Relaxed structures from a DFT study of interstitial H near the interface of amorphous Al2O3 on amorphous InGaZnO4

They can include metastable forms and reference structures, such as a clean host or a free molecule. Learned potentials proposed many of the starting structures, and made any amorphous part.

A periodic cell (Al104Ga40HIn40O316Zn40, net moment 1 μB), relaxed in HSE06:
541
Lattice="11 11 0 -11 11 0 0 0 25.6374" pbc="T T T"
O -3.421 9.471 0.217
O 7.58 9.465 0.216
O 0.263 9.909 0.226
O 0.263 20.907 0.235
Ga -2.693 3.78 0.327
Ga -2.695 14.755 0.301
In 2.591 3.954 0.494
In 2.592 14.951 0.478
O -5.299 7.205 0.648
O 5.702 7.201 0.638
Zn -4.089 11.232 0.65
Zn 6.909 11.226 0.647
Zn -7.457 11.547 0.666
Zn 3.548 11.547 0.659
In -1.593 9.076 1.048
In -1.594 20.071 1.05
Ga -5.312 5.318 1.07
O -2.02 5.348 1.107
In -7.423 7.523 1.057
In 3.58 7.524 1.058
O 1.393 7.714 1.111
Ga -5.309 16.317 1.066
O -2.017 16.329 1.075
In -0.043 17.131 1.145
O 1.39 18.707 1.109
In -0.042 6.139 1.159
O -5.159 14.226 1.17
O 5.84 14.225 1.169
O 3.84 5.404 1.282
O 3.836 16.402 1.272
O -1.912 2.696 1.62
Zn -0.003 2.885 1.625
O -7.661 9.81 1.58
O 3.342 9.811 1.575
O -7.939 13.209 1.637
O 3.059 13.211 1.628
O -1.916 13.686 1.609
Zn -0.006 13.885 1.612
O 0.39 0.955 1.73
O 0.391 11.955 1.721
Zn -9.537 9.635 1.824
Zn 1.464 9.648 1.818
O 0.926 4.474 2.187
O 0.922 15.472 2.18
O -5.189 11.288 2.318
O 5.811 11.287 2.316
O -1.334 7.545 2.524
O -2.189 10.564 2.483
O 8.811 10.558 2.486
O -1.341 18.53 2.518
Ga -5.185 13.108 2.564
Ga 5.82 13.107 2.563
O -4.624 5.567 2.86
O -4.618 16.57 2.855
Zn -2.556 16.797 2.93
Zn -2.554 5.815 2.96
O -6.711 7.702 3.068
O 4.296 7.704 3.067
Ga -0.624 11.29 3.084
Ga 10.375 11.284 3.09
Ga -8.149 13.018 3.436
Ga 2.853 13.02 3.428
Zn -2.142 2.856 3.527
O 0.42 9.726 3.491
In -6.726 9.877 3.46
In 4.279 9.879 3.455
Zn -2.144 13.856 3.517
O 0.415 20.716 3.491
O 1.073 6.714 3.705
O 1.07 17.711 3.704
O -3.832 13.048 3.813
O 7.17 13.045 3.815
O -6.393 13.663 3.88
O 4.608 13.662 3.877
Ga 1.359 4.871 3.97
Ga -0.241 7.979 3.952
Zn -5.997 15.673 3.98
Zn 5.002 15.67 3.983
Ga 1.357 15.867 3.963
Ga -0.251 18.968 3.95
In -3.615 10.906 4.128
In 7.388 10.905 4.133
O -8.091 11.343 4.126
O 2.913 11.346 4.118
O -1.692 4.545 4.276
Zn 2.892 7.114 4.264
In -4.989 7.327 4.282
In 6.017 7.33 4.285
O -1.7 15.549 4.261
Zn 2.886 18.112 4.266
O 1.648 3.003 4.367
O -4.968 9.383 4.397
O 6.033 9.386 4.399
O 1.648 14.001 4.362
O -0.88 1.449 4.489
O -0.881 12.453 4.484
O 3.218 5.177 4.565
O 3.216 16.176 4.563
O -3.106 6.897 4.997
Zn -9.385 10.173 5.035
Zn 1.623 10.182 5.033
O -3.107 17.904 5.01
O -8.025 8.824 5.128
O 2.977 8.827 5.127
O -2.251 10.071 5.503
O 8.75 10.071 5.509
Ga -5.297 13.401 5.507
Ga 5.702 13.398 5.507
O -4.827 15.203 5.527
O 6.173 15.199 5.531
Zn 0.13 2.959 5.676
O -0.375 8.112 5.744
Zn 0.132 13.955 5.673
O -0.374 19.109 5.742
O 0.862 4.911 5.887
O -4.431 11.87 5.936
O 6.571 11.87 5.939
O 0.859 15.908 5.882
In -2.759 5.004 5.961
In -2.756 16.008 5.955
O -5.942 6.838 6.121
O 5.056 6.839 6.12
In 2.791 4.035 6.376
In 2.79 15.034 6.372
In -1.227 11.537 6.49
In 9.775 11.538 6.495
In -2.349 8.228 6.565
O -6.862 13.322 6.587
O 4.137 13.32 6.585
In -2.346 19.229 6.573
Zn 0.277 6.542 6.72
O -10.175 10.735 6.727
O 0.826 10.737 6.724
Zn 0.28 17.54 6.719
In -7.129 8.295 6.934
In 3.87 8.296 6.934
O -1.266 2.598 7.041
O -1.265 13.597 7.037
Zn -8.258 11.94 7.117
Zn 2.742 11.94 7.119
O 1.494 2.536 7.191
O 1.494 13.536 7.189
O -6.845 10.392 7.297
O 4.154 10.393 7.298
Zn -5.369 5.396 7.386
O -1.613 6.31 7.367
Zn -5.366 16.397 7.383
O -1.608 17.307 7.368
O 1.73 7.696 7.614
O 1.731 18.695 7.614
In -4.627 10.819 7.67
In 6.373 10.819 7.673
O -3.569 4.433 7.791
O -3.942 8.813 7.804
O 7.059 8.815 7.81
O -3.566 15.433 7.785
Ga 0.821 9.31 7.921
Ga 0.821 20.309 7.924
O 3.991 4.495 8.004
O 3.987 15.494 8.001
O -2.56 11.421 8.151
O 8.441 11.421 8.156
In -2.909 13.558 8.511
In 8.09 13.557 8.515
Ga -6.584 13.719 8.561
Ga 4.415 13.719 8.559
O -0.863 9.063 8.657
O -4.914 12.891 8.656
O 6.084 12.891 8.655
O -0.864 20.061 8.658
In 0.245 3.018 8.816
In 0.247 14.019 8.815
Zn -2.441 5.513 9.015
O -6.799 8.326 9.027
O 4.2 8.326 9.027
Zn -2.44 16.512 9.013
O -7.661 12.167 9.115
O 3.338 12.169 9.116
Ga -7.11 10.221 9.189
Ga 3.888 10.221 9.19
O -5.084 6.112 9.278
O 5.917 6.112 9.276
O -9.02 9.77 9.352
O 1.979 9.77 9.351
O -0.029 1.093 9.554
O -1.559 3.793 9.638
Zn 2.252 7.593 9.58
In -4.702 8.138 9.642
In 6.297 8.138 9.644
O -0.029 12.095 9.553
O -1.557 14.792 9.635
Zn 2.254 18.594 9.581
O -5.295 10.381 9.783
O 5.702 10.382 9.786
O 1.66 3.903 10.021
In -1.628 10.924 9.987
In 9.371 10.925 9.993
O 1.663 14.902 10.02
Zn -9.326 11.513 10.145
Zn 1.673 11.512 10.147
O -2.673 7.058 10.227
Ga -1.014 7.908 10.154
O -2.672 18.056 10.227
Ga -1.013 18.908 10.157
Ga 4.699 5.296 10.367
O 0.484 6.924 10.402
O -6.489 14.439 10.374
O 4.513 14.439 10.373
Ga 4.7 16.296 10.372
O 0.486 17.926 10.403
Zn -4.856 12.235 10.556
Zn 6.139 12.237 10.556
O -2.905 12.5 10.59
O 8.091 12.501 10.592
O 3.218 6.429 10.766
O 3.22 17.431 10.768
Ga 2.862 3.03 11.192
Ga 2.864 14.028 11.192
O -1.256 9.374 11.315
O -1.256 20.373 11.319
In 1.182 5.325 11.614
In 1.189 16.328 11.613
In -1.809 2.841 11.743
O -8.821 12.422 11.72
O 2.18 12.421 11.721
In -1.804 13.842 11.738
O -7.617 9.361 11.861
O 3.379 9.36 11.862
O -5.556 5.933 12.032
O 5.441 5.932 12.029
Zn -3.457 6.27 11.975
Ga -6.774 7.52 11.987
Ga 4.222 7.518 11.986
O -5.106 8.486 11.956
O 5.891 8.484 11.952
Zn -3.457 17.268 11.973
O -5.742 12.214 12.239
O 5.255 12.215 12.239
O -0.058 3.687 12.269
O -0.058 14.697 12.266
O -2.884 4.516 12.404
Zn -6.008 10.33 12.42
Zn 4.989 10.329 12.416
O -2.887 15.513 12.398
O 2.834 4.266 12.52
O 2.842 15.267 12.517
O -0.871 1.083 12.798
O -0.867 12.091 12.8
Ga 0.951 1.269 13.069
Ga -1.209 8.936 13.114
Ga 0.954 12.269 13.074
Ga -1.208 19.936 13.119
O -2.704 7.753 13.216
O -2.704 18.753 13.216
Ga -8.712 9.108 13.346
Ga 2.284 9.108 13.348
Zn 4.351 4.901 13.437
O 0.54 8.275 13.438
Zn 4.353 15.902 13.443
O 0.543 19.277 13.439
O 3.268 7.351 13.522
O 3.272 18.354 13.523
O 0.583 5.611 13.655
Ga -5.064 13.037 13.696
Ga 5.935 13.036 13.696
O 0.596 16.614 13.656
Ga -4.315 8.433 13.766
Ga 6.683 8.43 13.763
O -3.214 13.181 13.784
O 7.786 13.18 13.781
O 1.54 10.749 13.93
O -9.456 10.751 13.925
O -5.127 14.84 14.026
O 5.874 14.837 14.028
Al 0.057 3.992 14.057
Al -3.245 4.053 14.066
O -4.755 10.181 14.079
O 6.24 10.178 14.075
Al 0.061 14.997 14.052
Al -3.242 15.053 14.062
O 1.012 2.535 14.349
O 1.021 13.544 14.344
O -1.515 9.934 14.603
O 9.49 9.932 14.612
Al 0.645 6.977 14.664
Al 0.651 17.98 14.666
In -1.694 12.066 14.794
In 9.305 12.063 14.793
O -1.552 14.813 14.846
O -1.556 3.804 14.851
O -3.524 5.574 15.046
O -3.523 16.572 15.041
O -7.884 9.228 15.12
O 3.108 9.223 15.121
O -5.251 7.602 15.226
O 5.746 7.596 15.22
Al -7.348 7.504 15.336
Al 3.646 7.499 15.335
O 4.131 5.692 15.356
O -5.684 12.446 15.377
O 5.316 12.447 15.378
O 4.135 16.696 15.359
O -0.8 7.232 15.621
O -0.796 18.232 15.621
Al -9.046 10.437 15.664
Al 1.951 10.435 15.672
Al -4.814 10.929 15.676
Al 6.179 10.924 15.673
Al -5.162 5.68 15.83
O 1.977 6.766 15.754
Al -5.165 16.672 15.82
O 1.983 17.773 15.756
O 3.078 3.402 15.853
O 3.081 14.406 15.853
Al 1.412 2.526 16.096
O 0.671 4.265 16.122
Al 2.456 5.046 16.103
Al -2.364 6.489 16.072
Al -1.168 8.97 16.06
Al 1.412 13.529 16.094
O 0.676 15.27 16.124
Al 2.459 16.05 16.103
Al -2.362 17.488 16.065
Al -1.164 19.967 16.072
O -3.177 11.316 16.224
O 7.819 11.314 16.215
O -8.755 11.999 16.323
O 2.244 12.001 16.32
O -2.808 8.246 16.374
O 8.19 8.243 16.373
O 0.464 9.662 16.383
Al -6.399 13.755 16.421
Al 4.602 13.757 16.422
O 0.476 20.658 16.379
O -0.467 1.87 16.471
O -0.466 12.875 16.458
Al -1.168 3.574 16.67
Al -1.166 14.576 16.666
O -5.465 9.749 16.799
O 5.529 9.742 16.792
O -5.246 15.091 16.779
O 5.756 15.094 16.784
Al -4.488 8.214 16.933
Al 6.506 8.205 16.925
O -2.069 5.136 17.205
O -2.917 13.807 17.245
O -2.065 16.139 17.201
O -7.031 7.663 17.301
O 3.961 7.658 17.296
O 8.082 13.8 17.255
O -4.336 6.387 17.363
O -4.338 17.375 17.357
Al -3.711 4.312 17.631
Al -3.711 15.319 17.621
O -8.267 10.162 17.703
O 2.725 10.16 17.696
Al -6.805 9.31 17.85
Al 4.188 9.305 17.843
Al 7.893 12.143 17.77
Al -3.098 12.153 17.777
O 2.522 5.211 17.872
O -6.701 12.928 17.935
O 4.296 12.927 17.933
O 2.529 16.215 17.872
O 1.54 2.577 18.073
Al 0.981 9.581 18.093
Al 2.633 12.054 18.15
O 1.539 13.579 18.071
Al 0.994 20.577 18.087
Al -8.362 12.053 18.152
Al 2.731 6.876 18.338
Al 2.742 17.878 18.342
O -0.681 3.509 18.507
O -0.679 14.512 18.503
O -0.803 20.08 18.549
Al -0.11 1.786 18.634
Al 1.144 4.306 18.635
O 1.373 7.946 18.57
O -0.808 9.094 18.574
O 6.479 11.524 18.639
Al -0.111 12.792 18.648
Al 1.151 15.308 18.631
O 1.382 18.944 18.575
O -4.272 8.491 18.716
O 6.709 8.476 18.707
O -4.511 11.536 18.651
O 9.328 11.79 18.739
O -10.134 11.2 18.835
O 0.868 11.206 18.836
O -1.673 11.813 18.754
O 0.113 5.748 18.895
O 0.116 16.746 18.896
Al -3.797 6.782 19.146
Al -3.801 17.774 19.142
Al -1.545 5.05 19.215
Al -1.544 16.047 19.21
O -3.537 4.742 19.338
O -2.061 6.834 19.326
Al -0.308 7.438 19.278
O -3.538 15.741 19.331
O -2.062 17.831 19.324
Al -0.305 18.431 19.274
Al -5.881 12.508 19.475
Al 5.113 12.508 19.476
O 4.539 9.343 19.628
O -6.451 9.351 19.634
Al 9.489 10.277 19.643
Al -1.518 10.306 19.657
Al -4.621 9.967 19.792
Al 6.368 9.955 19.782
O 3.459 6.736 19.948
O -7.661 11.886 19.89
O 3.332 11.886 19.888
O 3.468 17.743 19.953
O 1.877 15.252 20.344
O 0.441 1.916 20.446
O 1.861 4.248 20.351
O -5.048 6.394 20.353
O 5.948 6.384 20.351
H 8.05 12.464 20.415
O 7.997 10.096 20.472
O -3.007 10.171 20.503
O 0.451 12.919 20.451
O -5.018 13.805 20.457
O 5.948 13.821 20.46
Al -6.152 7.77 20.739
Al 4.84 7.761 20.735
Al -10.037 11.203 20.719
Al 0.971 11.204 20.721
Al -4.85 15.624 20.789
Al 6.15 15.635 20.797
O -1.234 4.719 20.946
O -8.945 9.763 20.853
O 2.059 9.76 20.852
Al -7.252 10.467 20.945
Al 3.751 10.469 20.939
O 5.564 11.346 20.868
O -5.431 11.355 20.882
O -1.235 15.71 20.942
O 0.103 7.479 21.004
O 0.098 18.481 21.002
Al 2.943 5.474 21.058
O -0.562 10.382 21.089
Al 2.949 16.481 21.061
O -0.571 21.383 21.084
Al 1.282 3.004 21.477
O -4.801 8.789 21.455
O 6.184 8.783 21.455
Al 1.304 14.007 21.472
O 4.369 4.572 21.641
O 4.374 15.587 21.654
Al 0.055 5.787 21.801
Al 1.659 8.174 21.77
Al -4.404 12.666 21.814
Al 6.627 12.667 21.797
Al 0.054 16.783 21.803
Al 1.654 19.177 21.769
O 3.606 8.243 22
O -7.387 8.259 22
Al -3.411 9.624 22.131
Al 7.587 9.608 22.119
O 1.821 17.293 22.148
O 1.819 6.281 22.153
O -2.743 13.351 22.247
O -3.816 4.877 22.311
O 8.275 13.41 22.315
O -3.818 15.856 22.305
Al -2.118 4.245 22.417
Al -2.132 15.204 22.389
O -10.012 11.474 22.531
O 0.995 11.47 22.535
O -8.324 13.462 22.505
O 2.691 13.456 22.498
O 0.418 3.975 22.642
O 0.443 14.985 22.63
O 3.861 10.935 22.747
O -7.142 10.942 22.751
Al -0.396 10.245 22.87
Al -6.863 14.363 22.913
Al 4.154 14.354 22.905
Al -0.402 21.247 22.871
O -1.945 9.082 22.985
O 9.053 9.08 22.985
O -4.008 11.112 23.001
O 6.999 11.106 22.973
O -1.222 5.947 23.08
O -5.399 13.389 23.124
O 5.617 13.379 23.117
O -1.214 16.942 23.082
O 0.758 8.857 23.271
Al -8.543 11.855 23.302
Al 2.465 11.852 23.3
O 0.755 19.862 23.271
O -5.966 6.473 23.615
O 5.037 6.465 23.603
Al -6.853 7.936 23.628
Al 4.151 7.931 23.625
Al -4.425 5.772 23.719
Al -5.653 10.853 23.719
Al 5.359 10.853 23.702
Al -4.422 16.765 23.709
Al -1.72 7.472 23.758
Al -1.716 18.466 23.753
Al -2.303 12.727 23.861
Al 8.725 12.761 23.907
O -3.416 7.173 24.19
O -5.635 9.148 24.239
O 5.372 9.146 24.229
O -1.013 11.533 24.175
O 9.997 11.542 24.19
O -1.687 14.546 24.194
O -3.414 18.166 24.182
O -1.674 3.573 24.251
Al 0.114 3.928 24.34
Al 0.101 14.925 24.319
O -6.938 14.479 24.678
O 4.072 14.472 24.671
O 2.834 8.062 24.757
O 2.829 19.067 24.758
Al 1.043 8.397 25.005
O -8.861 11.524 24.959
O 2.139 11.532 24.958
Al 5.721 13.642 25.017
Al -5.287 13.651 25.019
Al 1.04 19.4 25.005
O -4.3 4.629 25.112
O -4.307 15.618 25.102
O 1.008 5.132 25.227
O -0.732 7.662 25.222
Al -4.446 8.228 25.185
Al 6.557 8.224 25.176
O -5.808 11.818 25.215
O 5.197 11.81 25.205
O -3.499 12.964 25.172
O 7.504 12.96 25.19
O 1.003 16.121 25.216
O -0.732 18.662 25.22
O 0.589 2.565 25.34
O 0.569 13.563 25.325
Al 0.438 0.738 25.5
Al 0.432 11.739 25.488
